Relaxed structures from a DFT study of Sn on Si's site at the Si core of the basal 90° Shockley partial in SiC (P63mc)

They can include metastable forms and reference structures, such as a clean host or a free molecule. Learned potentials proposed many of the starting structures, and made any amorphous part.

The defect in the dipole's cell (C448Si447Sn), relaxed in r2SCAN:
896
Lattice="19.5527 -20.1928 -1.5565 17.7566 20.1928 1.5522 0 0 12.3107" pbc="T T T"
C 14.109 -10.468 -0.175
Si 8.973 -2.386 -0.185
C 8.889 -5.504 -0.063
C 17.58 -17.967 -0.014
Si 19.373 -17.348 -0.012
C 19.461 -15.458 -0.015
Si 15.94 -14.799 -0.012
Si 21.249 -14.828 -0.013
C 15.971 -12.905 -0.011
C 21.296 -12.926 -0.016
Si 14.187 -12.309 -0.042
Si 19.527 -12.294 -0.015
Si 24.858 -12.31 -0.021
C 19.561 -10.399 -0.027
C 24.872 -10.399 -0.015
Si 12.392 -9.796 -0.048
Si 17.794 -9.771 -0.024
Si 23.093 -9.756 -0.014
Si 28.435 -9.761 -0.016
C 12.413 -7.915 -0.022
C 17.724 -7.872 -0.007
C 23.079 -7.844 -0.01
C 28.443 -7.831 -0.009
Si 8.881 -7.353 -0.035
Si 14.16 -7.233 -0.029
Si 19.495 -7.238 -0.01
Si 24.86 -7.198 -0.009
Si 30.235 -7.206 -0.017
C 14.121 -5.368 -0.023
C 19.44 -5.347 -0.008
C 24.831 -5.285 -0.003
C 30.261 -5.289 -0.02
Si 10.643 -4.885 -0.02
Si 5.408 -4.813 -0.021
Si 15.875 -4.732 -0.009
Si 21.204 -4.704 -0.01
Si 32.082 -4.69 -0.011
Si 26.62 -4.618 0.031
C 10.653 -3.054 -0.01
C 5.49 -2.926 -0.019
C 15.774 -2.844 -0.001
C 21.088 -2.809 -0.012
C 32.164 -2.785 -0.016
Si 3.79 -2.239 0.01
Si 13.987 -2.246 0.001
Si 19.269 -2.191 -0.008
Si 24.642 -2.115 0.012
Si 30.375 -2.109 -0.028
C 13.784 -0.36 0.026
C 19.056 -0.308 -0.004
C 36.012 -0.305 -0.006
C 26.564 -2.684 0.092
C 4.055 -0.347 0.071
Si 5.932 0.243 0.122
Si 11.99 0.232 0.07
Si 27.168 0.535 0.371
Si 9.405 0.206 1.202
C 8.071 -3.028 1.363
Si 25.077 0.534 1.405
C 8.968 2.096 1.413
C 20.233 -17.983 1.533
C 22.123 -15.469 1.529
C 16.81 -15.435 1.527
Si 23.923 -14.852 1.521
Si 18.598 -14.825 1.526
C 13.325 -12.884 1.528
C 18.653 -12.941 1.526
C 23.96 -12.94 1.521
Si 16.895 -12.316 1.526
Si 22.187 -12.298 1.525
C 17.055 -10.466 1.527
C 11.548 -10.408 1.526
C 22.206 -10.396 1.526
C 27.543 -10.408 1.522
Si 9.768 -9.807 1.524
Sn 15.088 -9.775 1.527
Si 20.427 -9.763 1.527
Si 25.765 -9.754 1.524
C 9.763 -7.942 1.511
C 20.396 -7.862 1.529
C 25.764 -7.832 1.529
C 15.06 -7.692 1.525
Si 11.53 -7.325 1.526
Si 16.845 -7.206 1.528
Si 22.171 -7.225 1.529
Si 27.55 -7.188 1.535
C 6.256 -5.456 1.516
C 11.509 -5.462 1.529
C 16.789 -5.333 1.532
C 22.121 -5.329 1.531
C 27.558 -5.268 1.547
Si 8.029 -4.877 1.457
Si 13.238 -4.771 1.529
Si 18.538 -4.706 1.531
Si 23.893 -4.675 1.534
Si 29.385 -4.656 1.533
C 2.889 -2.872 1.541
C 13.165 -2.884 1.541
C 18.42 -2.818 1.534
C 23.776 -2.781 1.536
C 29.455 -2.759 1.534
Si 6.372 -2.359 1.526
Si 11.394 -2.306 1.526
Si 16.613 -2.208 1.541
Si 21.939 -2.173 1.533
Si 33.118 -2.175 1.527
C 21.692 -0.291 1.53
C 33.361 -0.283 1.501
Si 19.893 0.331 1.54
Si 35.162 0.334 1.524
Si 29.926 0.393 1.524
C 14.382 2.181 1.549
C 19.724 2.222 1.542
Si 5.183 2.796 1.543
Si 10.753 2.759 1.515
Si 16.154 2.824 1.545
Si 21.468 2.866 1.54
Si 31.858 2.891 1.544
C 5.251 4.697 1.535
C 10.688 4.661 1.53
C 16.068 4.714 1.542
C 21.395 4.75 1.545
C 31.92 4.777 1.541
Si 7.058 5.308 1.508
Si 12.47 5.317 1.539
Si 17.838 5.356 1.542
Si 28.425 5.456 1.547
C 7.081 7.23 1.526
C 12.445 7.227 1.54
C 17.797 7.251 1.543
C 23.116 7.283 1.548
C 28.423 7.321 1.542
Si 10.656 7.855 1.537
Si 16.012 7.87 1.543
Si 21.34 7.887 1.545
Si 26.648 7.915 1.548
C 10.66 9.773 1.541
C 16.006 9.765 1.544
C 21.325 9.765 1.543
C 26.638 9.777 1.538
Si 14.229 10.402 1.544
Si 19.555 10.396 1.544
Si 24.862 10.383 1.541
C 14.251 12.308 1.547
C 19.57 12.287 1.544
C 24.864 12.251 1.535
Si 16.04 12.929 1.546
Si 21.346 12.899 1.542
C 16.096 14.823 1.549
C 21.389 14.78 1.543
Si 17.892 15.449 1.549
Si 27.661 -2.093 1.608
C 11.154 -0.417 1.592
C 1.345 -0.319 1.55
C 16.392 -0.325 1.558
Si 3.152 0.301 1.567
Si 14.57 0.289 1.582
C 3.354 2.193 1.55
C 30.082 2.286 1.558
C 24.91 2.386 1.552
Si 26.661 2.99 1.602
C 26.663 4.846 1.574
Si 23.145 5.404 1.551
C 18.005 17.345 1.555
Si 16.257 17.993 1.552
C 28.155 -0.24 1.737
C 6.745 -0.523 1.758
C 8.276 -0.527 2.471
Si 8.807 -2.357 2.906
Si 8.881 -7.34 3.045
C 8.878 -5.479 3.02
Si 10.617 -4.83 3.049
Si 24.683 -2.119 3.045
C 30.82 -0.25 3.015
C 24.408 -0.237 3.001
Si 22.553 0.361 3.049
Si 7.942 2.72 2.971
C 7.955 4.642 3.025
C 17.576 -17.967 3.066
Si 19.369 -17.347 3.071
C 19.458 -15.457 3.07
Si 15.951 -14.785 3.067
Si 21.246 -14.826 3.067
C 15.978 -12.898 3.066
C 21.294 -12.925 3.066
Si 14.19 -12.312 3.098
Si 19.526 -12.294 3.068
Si 24.86 -12.312 3.058
C 19.56 -10.399 3.081
C 24.874 -10.4 3.064
Si 12.395 -9.8 3.098
Si 17.793 -9.772 3.08
Si 23.094 -9.757 3.067
Si 28.435 -9.76 3.064
C 12.419 -7.926 3.062
C 17.723 -7.873 3.064
C 23.08 -7.845 3.068
C 28.443 -7.831 3.074
Si 14.162 -7.234 3.08
Si 19.494 -7.239 3.068
Si 24.861 -7.199 3.068
Si 30.235 -7.206 3.076
C 14.124 -5.369 3.078
C 19.438 -5.348 3.07
C 24.833 -5.289 3.069
C 30.263 -5.289 3.084
Si 5.409 -4.818 3.064
Si 15.875 -4.73 3.073
Si 21.202 -4.706 3.071
Si 32.088 -4.698 3.074
Si 26.623 -4.62 3.076
C 5.496 -2.941 3.072
C 10.574 -2.934 3.056
C 15.771 -2.84 3.078
C 21.082 -2.814 3.071
C 32.183 -2.803 3.079
C 26.572 -2.688 3.079
Si 3.785 -2.249 3.08
Si 13.978 -2.24 3.087
Si 19.266 -2.192 3.075
Si 30.413 -2.112 3.07
C 3.973 -0.351 3.11
C 13.699 -0.36 3.14
C 19.046 -0.31 3.074
C 36.002 -0.303 3.075
Si 5.766 0.24 3.146
Si 0.505 0.319 3.093
Si 17.247 0.315 3.086
Si 32.564 0.359 3.052
C 6.069 2.131 3.067
C 11.662 2.122 3.086
C 17.07 2.207 3.082
C 22.353 2.247 3.081
C 32.711 2.253 3.077
C 27.526 2.376 3.149
Si 2.489 2.828 3.092
Si 13.453 2.785 3.089
Si 18.825 2.845 3.079
Si 24.07 2.93 3.101
Si 34.486 2.868 3.076
Si 29.276 2.997 3.093
C 13.377 4.683 3.08
C 18.74 4.732 3.081
C 24.029 4.801 3.101
C 29.299 4.849 3.083
Si 9.76 5.28 3.064
Si 15.157 5.336 3.082
Si 20.5 5.374 3.082
Si 25.781 5.445 3.107
Si 31.069 5.433 3.082
C 9.76 7.209 3.074
C 15.122 7.24 3.082
C 20.461 7.263 3.083
C 25.767 7.311 3.091
Si 7.981 7.863 3.069
Si 13.334 7.861 3.081
Si 18.682 7.879 3.082
Si 23.991 7.904 3.086
Si 29.309 7.919 3.082
C 13.332 9.767 3.083
C 18.67 9.765 3.082
C 23.978 9.77 3.08
Si 11.554 10.419 3.081
Si 16.897 10.399 3.082
Si 22.208 10.391 3.081
C 11.569 12.343 3.085
C 16.918 12.297 3.084
C 22.215 12.27 3.08
Si 18.699 12.918 3.084
Si 23.988 12.868 3.073
Si 13.367 12.951 3.084
C 18.753 14.807 3.087
C 13.412 14.851 3.085
Si 20.538 15.427 3.084
Si 15.222 15.466 3.087
C 15.329 17.365 3.088
Si 18.912 17.978 3.094
C 14.112 -10.471 3.228
Si 11.82 0.223 3.187
Si 27.875 0.563 3.443
Si 8.338 0.214 4.293
C 8.057 -3.006 4.496
Si 29.97 0.538 4.473
C 8.796 2.082 4.502
C 20.232 -17.982 4.608
Si 22.039 -17.361 4.611
C 22.122 -15.466 4.604
C 16.806 -15.437 4.606
Si 23.922 -14.85 4.597
Si 18.586 -14.812 4.606
C 13.307 -12.919 4.628
C 18.626 -12.914 4.605
C 23.96 -12.939 4.598
Si 16.858 -12.281 4.606
Si 22.186 -12.296 4.604
C 11.516 -10.414 4.624
C 16.861 -10.395 4.603
C 22.208 -10.395 4.61
C 27.543 -10.41 4.6
Si 9.753 -9.809 4.608
Si 15.072 -9.78 4.647
Si 20.431 -9.761 4.613
Si 25.765 -9.754 4.603
C 9.761 -7.944 4.585
C 15.06 -7.889 4.602
C 20.398 -7.859 4.608
C 25.763 -7.83 4.608
Si 11.525 -7.32 4.592
Si 16.824 -7.256 4.605
Si 22.173 -7.221 4.607
Si 27.546 -7.178 4.613
C 6.256 -5.462 4.597
C 11.505 -5.455 4.584
C 16.771 -5.368 4.608
C 22.128 -5.324 4.609
C 27.535 -5.244 4.626
Si 8.02 -4.868 4.556
Si 13.242 -4.779 4.612
Si 18.527 -4.724 4.609
Si 23.905 -4.668 4.607
Si 29.34 -4.605 4.609
C 2.891 -2.866 4.621
C 13.178 -2.903 4.617
C 18.412 -2.831 4.612
C 23.81 -2.765 4.599
C 29.337 -2.631 4.606
Si 11.412 -2.358 4.627
Si 6.376 -2.299 4.608
Si 16.612 -2.211 4.618
Si 21.951 -2.171 4.603
Si 33.128 -2.176 4.609
C 1.36 -0.319 4.641
C 16.406 -0.326 4.624
C 21.692 -0.292 4.58
C 33.361 -0.284 4.607
Si 14.596 0.291 4.641
Si 19.892 0.331 4.602
Si 35.16 0.335 4.617
Si 25.117 0.387 4.6
C 3.369 2.187 4.634
C 14.398 2.183 4.623
C 19.719 2.222 4.617
C 24.957 2.285 4.632
C 30.14 2.388 4.622
Si 10.683 2.686 4.598
Si 5.203 2.781 4.627
Si 16.162 2.827 4.621
Si 21.461 2.866 4.617
Si 31.892 2.934 4.618
C 10.655 4.621 4.61
C 5.258 4.687 4.615
C 16.072 4.716 4.62
C 21.392 4.751 4.621
C 26.661 4.833 4.649
C 31.94 4.806 4.621
Si 7.065 5.294 4.588
Si 12.453 5.297 4.616
Si 17.84 5.358 4.62
Si 23.139 5.417 4.627
Si 28.424 5.445 4.632
C 7.084 7.222 4.604
C 12.436 7.217 4.618
C 17.799 7.252 4.621
C 23.112 7.29 4.624
C 28.423 7.314 4.624
Si 10.654 7.855 4.614
Si 16.014 7.871 4.62
Si 21.337 7.891 4.622
Si 26.648 7.914 4.627
C 10.659 9.773 4.619
C 16.006 9.766 4.621
C 21.324 9.767 4.62
C 26.637 9.775 4.617
Si 14.23 10.405 4.62
Si 19.554 10.397 4.621
Si 24.863 10.385 4.617
C 14.251 12.311 4.623
C 19.57 12.286 4.622
C 24.865 12.255 4.612
Si 16.04 12.93 4.623
Si 21.345 12.898 4.62
C 16.095 14.824 4.625
C 21.388 14.778 4.621
Si 17.891 15.45 4.626
C 18.004 17.348 4.632
Si 16.253 17.994 4.63
Si 27.38 -2.065 4.674
C 6.593 -0.403 4.687
Si 3.18 0.296 4.667
Si 26.667 2.972 4.676
C 11.023 -0.53 4.836
C 26.893 -0.233 4.799
C 9.48 -0.553 5.514
Si 8.972 -2.385 5.971
C 17.58 -17.967 6.141
Si 19.371 -17.344 6.146
C 19.457 -15.45 6.145
Si 15.939 -14.798 6.144
Si 21.245 -14.824 6.144
C 15.969 -12.906 6.144
C 21.287 -12.921 6.142
Si 14.2 -12.282 6.15
Si 19.515 -12.288 6.143
Si 24.858 -12.31 6.136
C 19.527 -10.395 6.144
C 24.873 -10.398 6.143
Si 12.42 -9.792 6.148
Si 17.747 -9.765 6.144
Si 23.094 -9.755 6.146
Si 28.436 -9.761 6.139
C 12.409 -7.916 6.137
C 17.722 -7.871 6.144
C 23.08 -7.844 6.146
C 28.444 -7.831 6.147
Si 8.88 -7.352 6.121
Si 14.169 -7.279 6.144
Si 19.492 -7.24 6.146
Si 24.861 -7.197 6.147
Si 30.236 -7.206 6.139
C 8.887 -5.503 6.093
C 14.128 -5.401 6.147
C 19.437 -5.349 6.147
C 30.261 -5.289 6.135
Si 10.641 -4.885 6.137
Si 5.407 -4.812 6.134
Si 15.874 -4.746 6.149
Si 21.202 -4.705 6.146
Si 32.082 -4.69 6.144
C 10.651 -3.054 6.146
C 5.49 -2.926 6.136
C 21.086 -2.81 6.144
C 32.164 -2.785 6.139
Si 19.266 -2.196 6.15
Si 30.375 -2.109 6.127
C 24.232 -0.261 6.104
C 36.012 -0.305 6.15
C 30.642 -0.218 6.08
Si 22.489 0.351 6.129
Si 32.497 0.369 6.124
C 11.689 2.123 6.141
Si 7.953 2.723 6.09
C 7.959 4.645 6.125
Si 9.76 5.284 6.144
Si 7.981 7.863 6.146
C 14.197 -10.406 6.168
C 24.831 -5.285 6.152
Si 26.62 -4.618 6.187
C 15.773 -2.854 6.156
C 26.564 -2.684 6.247
Si 3.79 -2.239 6.166
Si 13.988 -2.247 6.16
Si 24.642 -2.115 6.168
C 13.785 -0.361 6.184
C 4.055 -0.347 6.226
C 19.055 -0.311 6.153
Si 11.991 0.231 6.226
Si 0.5 0.32 6.168
Si 17.241 0.314 6.166
C 6.1 2.14 6.183
C 17.068 2.206 6.163
C 22.344 2.246 6.152
C 32.699 2.253 6.155
C 27.512 2.351 6.228
Si 13.466 2.797 6.153
Si 18.825 2.842 6.159
Si 24.064 2.934 6.155
Si 29.265 2.941 6.176
Si 34.482 2.865 6.158
C 13.382 4.69 6.155
C 18.74 4.73 6.159
C 24.026 4.802 6.159
C 29.287 4.811 6.17
Si 15.16 5.34 6.156
Si 20.5 5.373 6.161
Si 25.78 5.442 6.181
Si 31.057 5.408 6.169
C 9.761 7.211 6.152
C 15.124 7.241 6.158
C 20.461 7.262 6.16
C 25.765 7.309 6.167
Si 13.335 7.86 6.156
Si 18.682 7.879 6.16
Si 23.99 7.903 6.163
Si 29.3 7.914 6.167
C 13.334 9.765 6.158
C 18.67 9.765 6.16
C 23.978 9.77 6.157
Si 11.557 10.415 6.158
Si 16.897 10.399 6.16
Si 22.207 10.39 6.158
C 11.575 12.332 6.163
C 16.917 12.298 6.162
C 22.215 12.27 6.158
Si 13.369 12.948 6.164
Si 18.699 12.918 6.161
Si 23.989 12.866 6.152
C 13.418 14.847 6.167
C 18.753 14.809 6.164
Si 20.539 15.43 6.163
Si 15.225 15.465 6.166
C 15.335 17.363 6.169
Si 18.913 17.979 6.175
Si 5.932 0.243 6.278
Si 27.168 0.535 6.527
Si 9.405 0.205 7.357
C 8.07 -3.027 7.518
Si 8.027 -4.876 7.612
Si 25.077 0.534 7.56
C 8.968 2.096 7.568
C 20.233 -17.981 7.688
C 22.122 -15.467 7.684
C 16.808 -15.434 7.682
Si 23.922 -14.851 7.676
Si 18.586 -14.809 7.682
C 13.32 -12.892 7.683
C 18.625 -12.912 7.682
C 23.957 -12.939 7.676
Si 16.857 -12.281 7.682
Si 22.182 -12.295 7.68
C 11.537 -10.414 7.681
C 16.862 -10.397 7.682
C 22.197 -10.394 7.682
C 27.545 -10.408 7.678
Si 9.761 -9.808 7.679
Si 15.082 -9.777 7.682
Si 20.413 -9.761 7.683
Si 25.767 -9.754 7.68
C 9.761 -7.943 7.666
C 15.063 -7.891 7.681
C 20.394 -7.861 7.684
C 25.765 -7.831 7.685
Si 11.526 -7.324 7.681
Si 16.825 -7.255 7.684
Si 22.169 -7.225 7.685
Si 27.551 -7.187 7.69
C 6.254 -5.456 7.671
C 11.507 -5.462 7.684
C 16.772 -5.369 7.687
C 22.12 -5.33 7.686
C 27.558 -5.268 7.702
Si 13.24 -4.783 7.684
Si 18.527 -4.725 7.687
Si 23.893 -4.675 7.689
Si 29.385 -4.656 7.688
C 2.889 -2.872 7.697
C 13.166 -2.892 7.696
C 18.412 -2.831 7.689
C 23.776 -2.781 7.691
C 29.455 -2.76 7.689
Si 6.371 -2.358 7.681
Si 11.394 -2.308 7.681
Si 16.61 -2.214 7.696
Si 21.939 -2.174 7.688
Si 33.118 -2.175 7.682
C 11.155 -0.419 7.747
C 1.345 -0.319 7.707
C 16.392 -0.328 7.713
C 21.692 -0.292 7.686
C 33.361 -0.283 7.656
Si 3.152 0.301 7.723
Si 14.571 0.29 7.738
Si 19.893 0.329 7.695
Si 35.162 0.335 7.679
Si 29.926 0.392 7.68
C 3.354 2.193 7.706
C 14.383 2.182 7.705
C 19.724 2.222 7.697
C 30.083 2.284 7.714
C 24.909 2.385 7.707
Si 5.183 2.796 7.699
Si 10.753 2.759 7.67
Si 16.154 2.824 7.701
Si 21.468 2.866 7.695
Si 31.859 2.886 7.701
C 5.251 4.697 7.691
C 10.689 4.661 7.686
C 16.068 4.714 7.697
C 21.394 4.75 7.7
C 26.661 4.844 7.73
C 31.923 4.769 7.702
Si 7.058 5.308 7.664
Si 12.47 5.317 7.694
Si 17.838 5.357 7.698
Si 23.145 5.403 7.706
Si 28.422 5.453 7.705
C 7.081 7.23 7.682
C 12.445 7.228 7.696
C 17.797 7.252 7.698
C 23.115 7.282 7.702
C 28.415 7.317 7.702
Si 10.656 7.855 7.693
Si 16.013 7.871 7.698
Si 21.339 7.888 7.699
Si 26.642 7.914 7.706
C 10.66 9.773 7.697
C 16.006 9.765 7.699
C 21.324 9.765 7.697
C 26.626 9.775 7.699
Si 14.229 10.402 7.699
Si 19.555 10.396 7.698
Si 24.856 10.383 7.698
C 14.251 12.309 7.702
C 19.57 12.287 7.699
C 24.862 12.251 7.691
Si 16.04 12.929 7.702
Si 21.345 12.899 7.697
C 16.096 14.823 7.704
C 21.388 14.78 7.698
Si 17.892 15.449 7.704
C 18.005 17.345 7.711
Si 16.257 17.993 7.707
Si 27.661 -2.094 7.763
Si 26.661 2.989 7.758
C 6.744 -0.523 7.913
C 28.155 -0.241 7.893
C 8.276 -0.527 8.627
Si 8.806 -2.357 9.061
Si 7.942 2.719 9.127
C 17.576 -17.966 9.221
Si 19.368 -17.343 9.224
C 19.454 -15.449 9.221
Si 15.95 -14.785 9.222
Si 21.243 -14.823 9.221
C 15.976 -12.899 9.222
C 21.286 -12.921 9.219
Si 14.203 -12.284 9.217
Si 19.514 -12.288 9.221
Si 24.86 -12.312 9.212
C 14.2 -10.409 9.196
C 19.526 -10.395 9.221
C 24.875 -10.399 9.216
Si 12.422 -9.797 9.212
Si 17.745 -9.766 9.222
Si 23.095 -9.756 9.217
Si 28.436 -9.76 9.22
C 12.416 -7.926 9.213
C 17.721 -7.873 9.223
C 23.08 -7.844 9.222
C 28.443 -7.831 9.229
Si 8.879 -7.339 9.2
Si 14.171 -7.28 9.217
Si 19.491 -7.241 9.223
Si 24.861 -7.199 9.223
Si 30.236 -7.206 9.231
C 8.876 -5.479 9.174
C 14.131 -5.402 9.218
C 19.435 -5.351 9.226
C 24.833 -5.289 9.224
C 30.263 -5.289 9.24
Si 5.408 -4.818 9.22
Si 10.614 -4.829 9.204
Si 15.873 -4.744 9.226
Si 21.2 -4.707 9.225
Si 32.089 -4.698 9.23
Si 26.623 -4.621 9.231
C 5.495 -2.941 9.228
C 10.573 -2.934 9.21
C 15.77 -2.85 9.233
C 21.08 -2.815 9.226
C 32.183 -2.803 9.234
C 26.572 -2.688 9.234
Si 3.785 -2.249 9.236
Si 13.979 -2.24 9.238
Si 19.263 -2.198 9.229
Si 24.683 -2.119 9.2
Si 30.413 -2.113 9.226
C 19.046 -0.313 9.228
C 30.82 -0.251 9.17
C 36.001 -0.303 9.23
C 24.409 -0.237 9.157
Si 0.504 0.32 9.248
Si 17.247 0.314 9.24
Si 22.553 0.36 9.204
Si 32.564 0.356 9.208
C 6.069 2.131 9.222
C 11.663 2.122 9.241
C 17.07 2.207 9.237
C 22.353 2.247 9.236
C 32.712 2.248 9.232
Si 2.489 2.83 9.248
Si 13.454 2.785 9.244
Si 18.825 2.845 9.234
Si 34.486 2.869 9.232
Si 29.276 2.995 9.249
C 7.956 4.642 9.181
C 13.377 4.683 9.235
C 18.74 4.732 9.236
C 29.298 4.846 9.238
Si 9.76 5.28 9.22
Si 15.157 5.337 9.237
Si 20.499 5.374 9.238
Si 31.068 5.428 9.237
C 9.761 7.209 9.23
C 15.122 7.24 9.237
C 20.461 7.263 9.238
C 25.761 7.309 9.246
Si 7.981 7.863 9.224
Si 13.334 7.861 9.237
Si 18.682 7.879 9.237
Si 23.987 7.903 9.241
Si 29.304 7.914 9.237
C 13.333 9.767 9.238
C 18.67 9.766 9.237
C 23.971 9.77 9.235
Si 11.555 10.419 9.237
Si 16.897 10.399 9.238
Si 22.203 10.391 9.236
C 11.569 12.343 9.24
C 16.918 12.297 9.24
C 22.214 12.271 9.235
Si 18.699 12.918 9.239
Si 23.987 12.869 9.229
Si 13.367 12.951 9.239
C 18.753 14.807 9.242
C 13.412 14.851 9.241
Si 20.538 15.427 9.24
Si 15.222 15.466 9.242
C 15.329 17.364 9.244
C 3.973 -0.351 9.265
C 13.7 -0.36 9.293
Si 5.766 0.24 9.301
Si 11.82 0.223 9.342
C 27.525 2.375 9.304
Si 24.069 2.929 9.256
C 24.027 4.8 9.256
Si 25.779 5.443 9.263
Si 18.912 17.978 9.25
Si 27.874 0.562 9.598
Si 8.338 0.214 10.448
Si 29.97 0.537 10.628
C 13.307 -12.919 10.741
C 11.516 -10.415 10.737
Si 9.753 -9.809 10.744
Si 15.072 -9.78 10.718
C 9.761 -7.944 10.738
Si 11.525 -7.32 10.742
C 11.505 -5.454 10.735
Si 8.02 -4.868 10.711
Si 13.241 -4.779 10.75
C 8.057 -3.007 10.651
C 21.692 -0.292 10.735
C 8.796 2.082 10.658
Si 7.065 5.294 10.742
C 20.232 -17.982 10.76
Si 22.039 -17.361 10.764
C 22.122 -15.466 10.757
C 16.806 -15.437 10.761
Si 23.922 -14.85 10.751
Si 18.586 -14.812 10.762
C 18.626 -12.914 10.761
C 23.96 -12.939 10.75
Si 16.858 -12.281 10.762
Si 22.186 -12.296 10.755
C 16.861 -10.395 10.764
C 22.208 -10.395 10.753
C 27.543 -10.41 10.754
Si 20.431 -9.762 10.752
Si 25.765 -9.754 10.757
C 15.059 -7.889 10.761
C 20.398 -7.859 10.76
C 25.763 -7.83 10.763
Si 16.824 -7.256 10.763
Si 22.173 -7.221 10.762
Si 27.546 -7.178 10.768
C 6.256 -5.462 10.752
C 16.771 -5.369 10.765
C 22.128 -5.324 10.763
C 27.535 -5.244 10.781
Si 18.527 -4.724 10.765
Si 23.905 -4.668 10.762
Si 29.339 -4.605 10.765
C 2.891 -2.866 10.776
C 13.178 -2.903 10.763
C 18.411 -2.831 10.768
C 23.81 -2.765 10.754
C 29.337 -2.631 10.761
Si 11.411 -2.358 10.78
Si 6.376 -2.299 10.764
Si 16.612 -2.211 10.77
Si 21.951 -2.171 10.757
Si 33.129 -2.176 10.765
Si 27.38 -2.065 10.829
C 6.593 -0.403 10.843
C 1.361 -0.319 10.795
C 16.406 -0.326 10.778
C 33.362 -0.285 10.763
Si 3.18 0.296 10.822
Si 14.596 0.291 10.795
Si 19.892 0.331 10.756
Si 35.16 0.336 10.772
Si 25.117 0.386 10.755
C 3.369 2.187 10.789
C 14.398 2.183 10.778
C 19.719 2.222 10.771
C 24.956 2.284 10.788
C 30.141 2.386 10.777
Si 10.683 2.686 10.754
Si 5.203 2.781 10.782
Si 16.162 2.827 10.776
Si 21.461 2.866 10.772
Si 31.893 2.929 10.771
Si 26.667 2.971 10.831
C 10.655 4.62 10.765
C 5.258 4.687 10.77
C 16.072 4.716 10.775
C 21.392 4.751 10.776
C 26.659 4.831 10.804
C 31.943 4.798 10.77
Si 12.453 5.297 10.771
Si 17.84 5.358 10.775
Si 23.138 5.416 10.783
Si 28.422 5.443 10.785
C 7.084 7.222 10.759
C 12.437 7.217 10.773
C 17.799 7.252 10.776
C 23.111 7.29 10.78
C 28.415 7.31 10.775
Si 10.654 7.855 10.769
Si 16.014 7.871 10.775
Si 21.336 7.891 10.778
Si 26.643 7.913 10.78
C 10.66 9.773 10.774
C 16.006 9.766 10.776
C 21.323 9.767 10.776
C 26.626 9.773 10.766
Si 14.23 10.405 10.776
Si 19.554 10.397 10.777
Si 24.857 10.385 10.77
C 14.251 12.311 10.778
C 19.569 12.286 10.778
C 24.863 12.255 10.767
Si 16.04 12.93 10.778
Si 21.344 12.898 10.776
C 16.095 14.824 10.781
C 21.388 14.779 10.777
Si 17.892 15.45 10.781
C 18.004 17.348 10.787
Si 16.253 17.994 10.785
C 11.022 -0.53 10.991
C 26.892 -0.234 10.954
C 9.481 -0.553 11.669
C 30.642 -0.218 12.235
Si 7.953 2.723 12.245
C 24.232 -0.261 12.259
Si 0.5 0.32 12.321
Si 17.241 0.315 12.32
Si 22.489 0.351 12.284
Si 32.497 0.369 12.28
C 6.1 2.14 12.338
C 11.689 2.123 12.297
C 17.068 2.207 12.317
C 22.344 2.246 12.307
C 32.699 2.253 12.311
Si 13.465 2.797 12.308
Si 18.825 2.842 12.314
Si 24.064 2.934 12.31
Si 29.265 2.941 12.331
Si 34.482 2.865 12.313
C 7.959 4.645 12.28
C 13.382 4.69 12.311
C 18.74 4.73 12.315
C 24.026 4.802 12.314
C 29.287 4.811 12.323
Si 9.76 5.283 12.299
Si 15.16 5.34 12.312
Si 20.5 5.373 12.316
Si 25.78 5.442 12.336
Si 31.057 5.407 12.305
C 9.761 7.211 12.307
C 15.124 7.241 12.313
C 20.461 7.262 12.316
C 25.765 7.309 12.323
Si 7.981 7.863 12.301
Si 13.335 7.86 12.311
Si 18.682 7.878 12.316
Si 23.99 7.903 12.319
Si 29.301 7.914 12.307
C 13.334 9.765 12.313
C 18.67 9.765 12.316
C 23.978 9.77 12.313
Si 11.557 10.414 12.314
Si 16.897 10.399 12.316
Si 22.207 10.39 12.314
C 11.575 12.332 12.318
C 16.917 12.298 12.317
C 22.215 12.27 12.313
Si 13.369 12.948 12.319
Si 18.698 12.918 12.317
Si 23.989 12.866 12.308
C 13.418 14.847 12.323
C 18.753 14.808 12.319
Si 20.539 15.429 12.318
Si 15.225 15.465 12.321
C 15.335 17.363 12.324
Si 18.913 17.978 12.329
C 27.512 2.351 12.383
